Relaxed surfaces of OTeSi2F4 (Cmcm)

Miller indices refer to the conventional cell with roughly a = 8.6 Å, b = 5.4 Å, c = 13.0 Å. A slab's termination, or an adsorbate's site, needn't be the most stable one. Unless it was free, the lattice is the bulk crystal's, which may come from another functional.

A (100) slab (24 F, 6 O, 12 Si and 6 Te atoms), relaxed in r2SCAN+rVV10 with the first 16 atoms held:
48
Lattice="5.2052 0 0 0 12.9422 0 0 0 25.0741" pbc="T T F"
F 0.726 1.272 11.292
F 0.726 5.2 11.292
F 4.479 7.743 11.292
F 4.479 11.671 11.292
O 2.603 0 12.537
Si 1.7 1.323 12.537
Te 3.246 3.236 12.537
Si 1.7 5.148 12.537
O 2.603 6.471 12.537
Si 3.505 7.794 12.537
Te 1.959 9.707 12.537
Si 3.505 11.619 12.537
F 0.726 1.272 13.782
F 0.726 5.2 13.782
F 4.479 7.743 13.782
F 4.479 11.671 13.782
F 3.282 1.35 7.182
F 3.282 5.121 7.182
F 1.923 7.821 7.182
F 1.923 11.592 7.182
O 0 0 8.258
Te 0.676 3.236 8.293
O 0 6.471 8.258
Te 4.529 9.707 8.293
Si 4.319 1.333 8.37
Si 4.319 5.138 8.37
Si 0.886 7.804 8.37
Si 0.886 11.609 8.37
F 3.424 1.242 9.669
F 3.424 5.229 9.669
F 1.781 7.713 9.669
F 1.781 11.7 9.669
F 3.424 1.242 15.405
F 3.424 5.229 15.405
F 1.781 7.713 15.405
F 1.781 11.7 15.405
Si 4.319 1.333 16.704
Si 4.319 5.138 16.704
Si 0.886 7.804 16.704
Si 0.886 11.609 16.704
O 0 0 16.816
Te 0.676 3.236 16.781
O 0 6.471 16.816
Te 4.529 9.707 16.781
F 3.282 1.35 17.892
F 3.282 5.121 17.892
F 1.923 7.821 17.892
F 1.923 11.592 17.892

A (110) slab (24 F, 6 O, 12 Si and 6 Te atoms), relaxed in r2SCAN+rVV10:
48
Lattice="4.9092 0 0 0 12.9422 0 0 0 27.5889" pbc="T T F"
F 0.731 1.502 7.135
F 0.731 4.97 7.135
F 3.517 1.234 8.446
F 3.517 5.237 8.446
Si 0.174 1.372 8.6
Si 0.174 5.099 8.6
Te 0.459 9.707 8.552
O 0.723 0.006 9.251
O 0.723 6.465 9.251
Si 1.192 7.817 9.966
Si 1.192 11.597 9.966
Te 0.858 3.236 10.055
F 2.761 7.783 10.155
F 2.761 11.63 10.155
F 0.624 7.855 11.44
F 0.624 11.558 11.44
F 3.352 1.231 11.531
F 3.352 5.24 11.531
F 1.27 1.215 12.9
F 1.27 5.257 12.9
Si 2.844 1.303 13.025
Si 2.844 5.168 13.025
Te 3.08 9.707 13.274
O 3.37 0 13.794
O 3.37 6.471 13.794
Te 3.659 3.236 14.314
Si 3.895 7.774 14.564
Si 3.895 11.639 14.564
F 0.56 7.686 14.689
F 0.56 11.728 14.689
F 1.206 1.384 16.149
F 1.206 5.087 16.149
F 3.387 7.702 16.058
F 3.387 11.711 16.058
F 3.978 1.312 17.434
F 3.978 5.159 17.434
Te 0.972 9.707 17.534
Si 0.638 1.346 17.623
Si 0.638 5.126 17.623
O 1.107 6.477 18.338
O 1.107 12.937 18.338
Te 1.371 3.236 19.037
Si 1.656 7.843 18.989
Si 1.656 11.57 18.989
F 3.222 7.705 19.143
F 3.222 11.708 19.143
F 1.099 7.973 20.454
F 1.099 11.441 20.454

A (010) slab (32 F, 8 O, 16 Si and 8 Te atoms), relaxed in r2SCAN+rVV10:
64
Lattice="8.325 0 0 0 12.9422 0 0 0 25.821" pbc="T T F"
F 1.255 1.442 7.189
F 7.07 1.442 7.189
F 1.255 5.029 7.189
F 7.07 5.029 7.189
Si 0 1.411 8.137
Si 0 5.06 8.137
Te 0 9.707 8.298
O 0 0.002 8.927
O 0 6.469 8.927
F 2.911 1.245 9.678
F 5.414 1.245 9.678
F 2.911 5.226 9.678
F 5.414 5.226 9.678
Te 0 3.236 9.786
Si 0 7.776 9.845
Si 0 11.638 9.845
Si 4.162 1.317 10.636
Si 4.162 5.154 10.636
F 1.248 7.739 10.813
F 7.077 7.739 10.813
F 1.248 11.674 10.813
F 7.077 11.674 10.813
Te 4.162 9.707 10.905
O 4.162 0.005 11.561
O 4.162 6.466 11.561
Te 4.162 3.236 12.177
F 1.247 1.271 12.395
F 7.078 1.271 12.395
F 1.247 5.2 12.395
F 7.078 5.2 12.395
Si 4.162 7.791 12.457
Si 4.162 11.623 12.457
Si 0 1.319 13.364
Si 0 5.152 13.364
F 2.915 7.742 13.426
F 5.41 7.742 13.426
F 2.915 11.671 13.426
F 5.41 11.671 13.426
Te 0 9.707 13.644
O 0 6.476 14.26
O 0 12.937 14.26
Te 0 3.236 14.916
F 2.915 1.268 15.008
F 5.41 1.268 15.008
F 2.915 5.203 15.008
F 5.41 5.203 15.008
Si 0 7.788 15.185
Si 0 11.625 15.185
Si 4.162 1.305 15.976
Si 4.162 5.167 15.976
Te 4.162 9.707 16.035
F 1.251 7.716 16.143
F 7.074 7.716 16.143
F 1.251 11.697 16.143
F 7.074 11.697 16.143
O 4.162 6.473 16.894
O 4.162 12.94 16.894
Te 4.162 3.236 17.523
Si 4.162 7.882 17.684
Si 4.162 11.531 17.684
F 2.908 7.913 18.632
F 5.417 7.913 18.632
F 2.908 11.501 18.632
F 5.417 11.501 18.632
